Relaxed structures from a DFT study of an adlayer of CHC on Al/Rh-terminated RhAl(110)

They can include metastable forms and reference structures, such as a clean host or a free molecule. Learned potentials proposed many of the starting structures, and made any amorphous part.

A slab (Al32C22H11Rh32), relaxed in rev-vdW-DF2 with the first 32 atoms held:
97
Lattice="10.3569 0 0 -3.4523 9.7646 0 0 0 25" pbc="T T F"
Rh 0.863 1.221 6
Al 3.452 1.221 6
Rh 6.042 1.221 6
Al 8.631 1.221 6
Al 0 3.662 6
Rh 2.589 3.662 6
Al 5.178 3.662 6
Rh 7.768 3.662 6
Rh -0.863 6.103 6
Al 1.726 6.103 6
Rh 4.315 6.103 6
Al 6.905 6.103 6
Al -1.726 8.544 6
Rh 0.863 8.544 6
Al 3.452 8.544 6
Rh 6.042 8.544 6
Al 0 0 8.114
Rh 2.589 0 8.114
Al 5.178 0 8.114
Rh 7.768 0 8.114
Rh -0.863 2.441 8.114
Al 1.726 2.441 8.114
Rh 4.315 2.441 8.114
Al 6.905 2.441 8.114
Al -1.726 4.882 8.114
Rh 0.863 4.882 8.114
Al 3.452 4.882 8.114
Rh 6.042 4.882 8.114
Rh -2.589 7.324 8.114
Al 0 7.324 8.114
Rh 2.589 7.324 8.114
Al 5.179 7.324 8.114
Al 3.459 1.239 10.153
Rh 6.098 1.189 10.224
Al 8.646 1.202 10.23
Rh 7.782 3.616 10.219
Al -0.01 3.679 10.218
Rh 2.588 3.672 10.233
Rh -0.879 6.118 10.181
Al 1.719 6.08 10.208
Rh 4.249 6.104 10.175
Rh 0.884 8.523 10.177
Al 3.469 8.532 10.196
Al -1.722 8.554 10.193
Rh 0.825 1.251 10.271
Rh 6.071 8.541 10.276
Al 5.168 3.713 10.354
Al 6.858 6.039 10.36
Rh 2.723 0.022 12.163
Rh 4.332 2.237 12.228
Rh 0.819 4.936 12.299
Rh 2.595 7.249 12.257
Al 5.148 7.199 12.302
Rh 4.333 9.692 12.349
Al 6.815 2.417 12.415
Rh 9.412 2.461 12.367
Al 1.644 2.669 12.423
Al -1.676 4.989 12.351
C 6.724 5.818 12.405
Rh -2.311 7.465 12.436
Al 1.796 9.676 12.4
Al 0.079 7.368 12.465
Al -3.337 9.728 12.536
Rh 3.983 4.859 12.738
C 5.794 5.419 13.323
C 2.721 1.648 13.608
C 8.258 3.426 13.764
C 3.697 0.81 13.906
C 6.824 0.767 13.93
C 5.103 8.615 13.862
C -0.166 1.517 13.958
C 1.71 7.657 14.002
C 0.803 4.685 14.264
H 5.996 5.405 14.402
C -2.086 7.548 14.397
C 3.991 3.975 14.495
Al 2.666 5.713 14.705
H 4.176 0.475 14.824
C 8.005 4.059 14.795
C 5.303 8.035 14.928
C 0.175 0.902 14.968
C 6.569 1.114 15.084
C 1.137 7.814 15.089
C 0.863 4.578 15.5
C -1.969 7.48 15.621
C 4.082 3.63 15.675
H 7.785 4.66 15.658
H 0.528 0.336 15.808
H 5.507 7.525 15.847
H 0.635 7.949 16.026
H 6.301 1.477 16.057
C 3.187 6.354 16.477
H 0.801 4.411 16.558
H 4.083 3.308 16.697
H -1.888 7.427 16.689
C 3.415 6.699 17.628
H 3.625 7.007 18.633

A slab (Al32C22H11Rh32), relaxed in rev-vdW-DF2 with the first 32 atoms held:
97
Lattice="10.3569 0 0 -3.4523 9.7646 0 0 0 25" pbc="T T F"
Rh 0.863 1.221 6
Al 3.452 1.221 6
Rh 6.042 1.221 6
Al 8.631 1.221 6
Al 0 3.662 6
Rh 2.589 3.662 6
Al 5.178 3.662 6
Rh 7.768 3.662 6
Rh -0.863 6.103 6
Al 1.726 6.103 6
Rh 4.315 6.103 6
Al 6.905 6.103 6
Al -1.726 8.544 6
Rh 0.863 8.544 6
Al 3.452 8.544 6
Rh 6.042 8.544 6
Al 0 0 8.114
Rh 2.589 0 8.114
Al 5.178 0 8.114
Rh 7.768 0 8.114
Rh -0.863 2.441 8.114
Al 1.726 2.441 8.114
Rh 4.315 2.441 8.114
Al 6.905 2.441 8.114
Al -1.726 4.882 8.114
Rh 0.863 4.882 8.114
Al 3.452 4.882 8.114
Rh 6.042 4.882 8.114
Rh -2.589 7.324 8.114
Al 0 7.324 8.114
Rh 2.589 7.324 8.114
Al 5.179 7.324 8.114
Al 3.461 1.232 10.133
Al 8.634 1.206 10.223
Al 5.148 3.619 10.175
Al -0.043 3.686 10.191
Rh 2.568 3.662 10.214
Rh -0.888 6.137 10.203
Al 1.734 6.103 10.189
Rh 0.923 8.516 10.22
Al 3.492 8.523 10.194
Al -1.701 8.588 10.171
Rh 6.09 1.185 10.255
Rh 0.809 1.258 10.254
Rh 7.748 3.66 10.252
Rh 4.333 6.095 10.269
Al 6.903 6.089 10.286
Rh 6.082 8.513 10.308
Rh 2.718 0.112 12.133
Rh 0.812 4.932 12.244
Rh 4.301 2.31 12.294
Rh 9.409 2.473 12.342
Rh 2.643 7.286 12.303
Rh 4.352 9.69 12.337
Al 1.523 2.623 12.429
Rh 5.864 4.502 12.395
Al 3.359 4.778 12.424
Al -1.72 5.001 12.364
Rh -2.226 7.622 12.444
Al 6.894 2.333 12.542
Al 5.222 7.203 12.472
Al 0.125 7.349 12.471
Al 1.774 9.71 12.459
Al 0.071 0.03 12.556
C 7.015 6.188 13.183
C 2.664 1.697 13.606
C 8.407 3.447 13.832
C 6.839 0.733 13.936
C 3.667 0.893 13.9
C 3.526 6.319 13.858
C 1.564 7.99 13.891
C 5.297 8.798 13.879
C -0.111 1.61 13.965
C 4.984 3.444 13.966
C 6.175 5.764 14.055
C 0.841 4.772 14.244
C -1.875 8.041 14.346
H 4.181 0.586 14.808
C 8.313 4.05 14.904
H 5.808 5.572 15.049
C 3.452 5.91 15.021
C 5.525 8.434 15.032
C 6.672 1.103 15.099
C 0.195 1.276 15.107
C 1.193 7.997 15.066
C 4.816 3.401 15.205
C 0.826 4.659 15.467
C -1.767 8.117 15.567
H 8.19 4.615 15.807
H 3.412 5.556 16.029
H 5.822 8.082 15.998
H 0.556 0.961 16.064
H 6.536 1.466 16.098
H 4.407 3.052 16.137
H 0.838 8.009 16.075
H 0.792 4.538 16.531
H -1.655 8.213 16.628

A slab (Al32C24H12Rh32), relaxed in rev-vdW-DF2 with the first 32 atoms held:
100
Lattice="10.3569 0 0 -3.4523 9.7646 0 0 0 25" pbc="T T F"
Rh 0.863 1.221 6
Al 3.452 1.221 6
Rh 6.042 1.221 6
Al 8.631 1.221 6
Al 0 3.662 6
Rh 2.589 3.662 6
Al 5.178 3.662 6
Rh 7.768 3.662 6
Rh -0.863 6.103 6
Al 1.726 6.103 6
Rh 4.315 6.103 6
Al 6.905 6.103 6
Al -1.726 8.544 6
Rh 0.863 8.544 6
Al 3.452 8.544 6
Rh 6.042 8.544 6
Al 0 0 8.114
Rh 2.589 0 8.114
Al 5.178 0 8.114
Rh 7.768 0 8.114
Rh -0.863 2.441 8.114
Al 1.726 2.441 8.114
Rh 4.315 2.441 8.114
Al 6.905 2.441 8.114
Al -1.726 4.882 8.114
Rh 0.863 4.882 8.114
Al 3.452 4.882 8.114
Rh 6.042 4.882 8.114
Rh -2.589 7.324 8.114
Al 0 7.324 8.114
Rh 2.589 7.324 8.114
Al 5.179 7.324 8.114
Al 3.461 1.242 10.111
Al -1.706 8.578 10.127
Rh 6.084 1.188 10.242
Al 8.626 1.225 10.211
Rh 0.806 1.26 10.248
Al 5.151 3.625 10.185
Al -0.049 3.688 10.191
Al 1.729 6.101 10.209
Rh 0.926 8.492 10.21
Al 3.482 8.516 10.188
Rh 2.549 3.694 10.27
Rh 7.743 3.673 10.27
Rh -0.881 6.112 10.256
Rh 4.331 6.083 10.267
Al 6.9 6.104 10.272
Rh 6.056 8.538 10.254
Rh 2.744 0.055 12.074
Rh 4.303 2.307 12.27
Rh 9.399 2.479 12.347
Rh 0.798 4.933 12.319
Rh 2.654 7.281 12.319
Rh 4.337 9.715 12.295
Al 1.527 2.565 12.354
Rh 5.807 4.554 12.428
Al 8.521 4.96 12.417
Al 5.277 7.259 12.413
Rh -2.33 7.698 12.356
Al 1.777 9.694 12.445
Al 6.84 2.331 12.544
Al 0.067 7.39 12.526
Al 0.036 0.087 12.555
Al 3.375 4.782 12.585
C 6.986 6.248 13.237
C 2.659 1.604 13.499
C -0.335 5.624 13.832
C 5.391 8.913 13.814
C 6.755 0.631 13.911
C 3.694 0.87 13.851
C 8.296 3.221 13.877
C 3.707 6.496 13.863
C 1.578 7.931 13.921
C -0.037 1.679 13.97
C 4.981 3.423 13.975
C 1.788 4.256 13.954
C 6.502 5.581 14.207
C -1.903 8.316 14.187
H 4.162 0.569 14.785
C -0.755 5.757 14.981
C 5.652 8.574 14.967
C 6.54 0.818 15.108
C 0.237 1.45 15.144
C 8.004 3.382 15.063
C 1.999 4.018 15.139
C 3.942 6.29 15.055
C 1.243 8.017 15.101
C 4.902 3.319 15.228
H 6.219 5.194 15.172
C -1.742 8.553 15.383
H -1.211 5.972 15.924
H 5.999 8.235 15.92
H 6.331 1.006 16.141
H 0.537 1.229 16.146
H 4.496 2.798 16.08
H 7.675 3.519 16.073
H 4.158 6.03 16.071
H 0.919 8.09 16.119
H 2.221 3.771 16.156
H -1.579 8.807 16.411

A slab (Al32C24H12Rh32), relaxed in rev-vdW-DF2 with the first 32 atoms held:
100
Lattice="10.3569 0 0 -3.4523 9.7646 0 0 0 25" pbc="T T F"
Rh 0.863 1.221 6
Al 3.452 1.221 6
Rh 6.042 1.221 6
Al 8.631 1.221 6
Al 0 3.662 6
Rh 2.589 3.662 6
Al 5.178 3.662 6
Rh 7.768 3.662 6
Rh -0.863 6.103 6
Al 1.726 6.103 6
Rh 4.315 6.103 6
Al 6.905 6.103 6
Al -1.726 8.544 6
Rh 0.863 8.544 6
Al 3.452 8.544 6
Rh 6.042 8.544 6
Al 0 0 8.114
Rh 2.589 0 8.114
Al 5.178 0 8.114
Rh 7.768 0 8.114
Rh -0.863 2.441 8.114
Al 1.726 2.441 8.114
Rh 4.315 2.441 8.114
Al 6.905 2.441 8.114
Al -1.726 4.882 8.114
Rh 0.863 4.882 8.114
Al 3.452 4.882 8.114
Rh 6.042 4.882 8.114
Rh -2.589 7.324 8.114
Al 0 7.324 8.114
Rh 2.589 7.324 8.114
Al 5.179 7.324 8.114
Al 3.425 1.174 10.132
Rh 0.83 1.239 10.239
Rh 6.067 1.208 10.228
Al 8.625 1.229 10.191
Al -0.012 3.654 10.197
Rh 2.564 3.655 10.235
Rh -0.822 6.072 10.226
Al 1.729 6.105 10.184
Al 6.929 6.126 10.199
Rh 0.893 8.523 10.238
Al -1.716 8.551 10.163
Al 3.455 8.557 10.195
Rh 6.005 8.576 10.226
Al 5.179 3.679 10.305
Rh 7.756 3.664 10.266
Rh 4.335 6.124 10.257
Rh 4.176 2.164 12.186
Rh -2.501 7.435 12.157
Rh 7.773 0.009 12.299
Rh 9.494 2.429 12.308
Rh 0.839 4.864 12.296
Al 3.26 5.034 12.339
Rh 2.586 7.371 12.298
Rh -0.882 9.706 12.297
Al 6.943 2.41 12.404
Al 1.732 2.405 12.533
Al -1.687 4.885 12.52
Rh 6.313 5.175 12.464
Al -0.023 7.329 12.499
Al 5.216 7.343 12.516
Al -3.419 9.742 12.476
Al 1.726 9.744 12.572
C 4.621 4.002 13.029
C 5.612 3.318 13.591
C 0.212 1.644 13.835
C -0.224 5.625 13.847
C -1.696 8.546 13.814
C 5.414 8.986 13.822
C 6.751 0.647 13.925
C 3.427 1.173 13.875
C 8.521 3.113 13.937
C 1.859 4.11 13.881
C 3.609 6.64 13.882
C 1.491 8.047 13.862
C 6.641 5.741 14.316
H 5.741 3.164 14.67
C 0.53 1.377 14.993
C 2.198 3.897 15.042
C -0.565 5.788 15.018
C 1.138 8.214 15.028
C -1.834 8.368 15.034
C 5.691 8.713 14.99
C 6.461 0.772 15.111
C 3.56 1.301 15.105
C 8.28 3.252 15.133
C 3.827 6.354 15.056
C 6.713 5.814 15.543
H 0.884 1.099 15.963
H 2.539 3.678 16.032
H -0.915 5.934 16.016
H 4.095 6.06 16.049
H 0.756 8.416 16.006
H 5.938 8.429 15.99
H 6.185 0.893 16.138
H -2.002 8.133 16.063
H 3.632 1.352 16.172
H 7.996 3.419 16.15
H 6.78 5.907 16.608

A slab (Al32C24H12Rh32), relaxed in rev-vdW-DF2 with the first 32 atoms held:
100
Lattice="10.3569 0 0 -3.4523 9.7646 0 0 0 25" pbc="T T F"
Rh 0.863 1.221 6
Al 3.452 1.221 6
Rh 6.042 1.221 6
Al 8.631 1.221 6
Al 0 3.662 6
Rh 2.589 3.662 6
Al 5.178 3.662 6
Rh 7.768 3.662 6
Rh -0.863 6.103 6
Al 1.726 6.103 6
Rh 4.315 6.103 6
Al 6.905 6.103 6
Al -1.726 8.544 6
Rh 0.863 8.544 6
Al 3.452 8.544 6
Rh 6.042 8.544 6
Al 0 0 8.114
Rh 2.589 0 8.114
Al 5.178 0 8.114
Rh 7.768 0 8.114
Rh -0.863 2.441 8.114
Al 1.726 2.441 8.114
Rh 4.315 2.441 8.114
Al 6.905 2.441 8.114
Al -1.726 4.882 8.114
Rh 0.863 4.882 8.114
Al 3.452 4.882 8.114
Rh 6.042 4.882 8.114
Rh -2.589 7.324 8.114
Al 0 7.324 8.114
Rh 2.589 7.324 8.114
Al 5.179 7.324 8.114
Rh 0.851 1.236 10.23
Al 3.434 1.195 10.188
Rh 6.06 1.214 10.23
Al 8.635 1.227 10.2
Al 5.16 3.636 10.188
Al 0.004 3.668 10.2
Rh 2.577 3.677 10.23
Rh 7.786 3.655 10.23
Rh -0.845 6.096 10.23
Al 1.73 6.109 10.2
Rh 4.303 6.118 10.23
Al 6.887 6.077 10.188
Al -1.744 8.518 10.188
Rh 0.882 8.537 10.23
Al 3.457 8.55 10.2
Rh 6.029 8.559 10.23
Rh 4.236 2.328 12.23
Rh 5.962 4.769 12.23
Rh 7.688 7.21 12.23
Rh -0.943 9.652 12.229
Rh 7.784 0.024 12.273
Rh -0.846 2.465 12.273
Rh 0.88 4.906 12.273
Rh 2.606 7.347 12.273
Al 5.146 0.079 12.546
Al 1.812 2.438 12.546
Al 6.873 2.521 12.546
Al 3.538 4.879 12.546
Al 8.599 4.962 12.546
Al 5.265 7.321 12.546
Al -0.032 7.403 12.546
Al -3.366 9.762 12.545
C 6.832 0.863 13.835
C 0.263 1.849 13.835
C 8.558 3.304 13.835
C 1.989 4.291 13.835
C -0.072 5.745 13.835
C 3.715 6.732 13.835
C 1.654 8.186 13.835
C 5.441 9.173 13.835
C 3.948 1.923 14.14
C 5.675 4.364 14.14
C 7.4 6.806 14.14
C -1.23 9.246 14.14
C 6.643 1.267 14.983
C 0.709 1.807 14.982
C 8.369 3.708 14.983
C 2.436 4.248 14.982
C -0.262 6.149 14.983
C 4.162 6.689 14.982
C 1.464 8.59 14.983
C 5.888 9.13 14.982
C 3.813 1.732 15.345
C 5.539 4.173 15.345
C 7.265 6.614 15.345
C -1.365 9.055 15.345
H 1.158 1.729 15.948
H 6.419 1.662 15.95
H 8.144 4.104 15.949
H 2.885 4.17 15.948
H -0.487 6.545 15.949
H 4.611 6.611 15.948
H 1.24 8.986 15.95
H 6.337 9.053 15.948
H 3.692 1.56 16.395
H 5.419 4.001 16.394
H 7.144 6.443 16.395
H -1.486 8.883 16.394

A slab (Al32C24H12Rh32), relaxed in rev-vdW-DF2 with the first 32 atoms held:
100
Lattice="10.3569 0 0 -3.4523 9.7646 0 0 0 25" pbc="T T F"
Rh 0.863 1.221 6
Al 3.452 1.221 6
Rh 6.042 1.221 6
Al 8.631 1.221 6
Al 0 3.662 6
Rh 2.589 3.662 6
Al 5.178 3.662 6
Rh 7.768 3.662 6
Rh -0.863 6.103 6
Al 1.726 6.103 6
Rh 4.315 6.103 6
Al 6.905 6.103 6
Al -1.726 8.544 6
Rh 0.863 8.544 6
Al 3.452 8.544 6
Rh 6.042 8.544 6
Al 0 0 8.114
Rh 2.589 0 8.114
Al 5.178 0 8.114
Rh 7.768 0 8.114
Rh -0.863 2.441 8.114
Al 1.726 2.441 8.114
Rh 4.315 2.441 8.114
Al 6.905 2.441 8.114
Al -1.726 4.882 8.114
Rh 0.863 4.882 8.114
Al 3.452 4.882 8.114
Rh 6.042 4.882 8.114
Rh -2.589 7.324 8.114
Al 0 7.324 8.114
Rh 2.589 7.324 8.114
Al 5.179 7.324 8.114
Rh 0.853 1.238 10.23
Al 3.437 1.199 10.188
Rh 6.062 1.217 10.23
Al 8.637 1.23 10.2
Al 5.163 3.64 10.188
Al 0.007 3.671 10.2
Rh 2.579 3.68 10.23
Rh 7.788 3.658 10.23
Rh -0.843 6.099 10.23
Al 1.733 6.112 10.2
Rh 4.305 6.121 10.23
Al 6.89 6.082 10.188
Al -1.741 8.523 10.188
Rh 0.883 8.54 10.23
Al 3.459 8.553 10.2
Rh 6.031 8.562 10.23
Rh 4.243 2.339 12.23
Rh 5.969 4.78 12.23
Rh 7.696 7.221 12.23
Rh -0.935 9.662 12.23
Rh 7.789 0.031 12.273
Rh -0.841 2.472 12.273
Rh 0.885 4.913 12.273
Rh 2.611 7.354 12.273
Al 0.094 0.008 12.544
Al 5.154 0.091 12.544
Al 1.821 2.449 12.544
Al 6.881 2.533 12.544
Al 3.547 4.89 12.544
Al -1.75 4.974 12.544
Al 5.273 7.331 12.544
Al -0.024 7.415 12.544
C 6.847 0.88 13.834
C 0.273 1.867 13.835
C 8.574 3.321 13.835
C 1.999 4.308 13.834
C -0.057 5.762 13.834
C 3.725 6.749 13.835
C 1.669 8.203 13.835
C 5.451 9.19 13.834
C 3.97 1.953 14.146
C 5.697 4.394 14.146
C 7.423 6.835 14.146
C -1.208 9.277 14.146
C 6.669 1.307 14.976
C 0.735 1.84 14.976
C 8.395 3.748 14.976
C 2.461 4.282 14.976
C -0.235 6.189 14.976
C 4.187 6.723 14.976
C 1.491 8.63 14.976
C 5.913 9.164 14.976
C 3.843 1.773 15.354
C 5.57 4.215 15.354
C 7.295 6.656 15.354
C -1.335 9.097 15.354
H 6.452 1.725 15.934
H 1.2 1.777 15.936
H 2.927 4.217 15.935
H 8.18 4.165 15.935
H -0.452 6.608 15.935
H 4.652 6.659 15.936
H 1.276 9.047 15.935
H 6.379 9.1 15.935
H 3.729 1.613 16.406
H 5.455 4.053 16.406
H 7.182 6.495 16.406
H -1.449 8.936 16.406
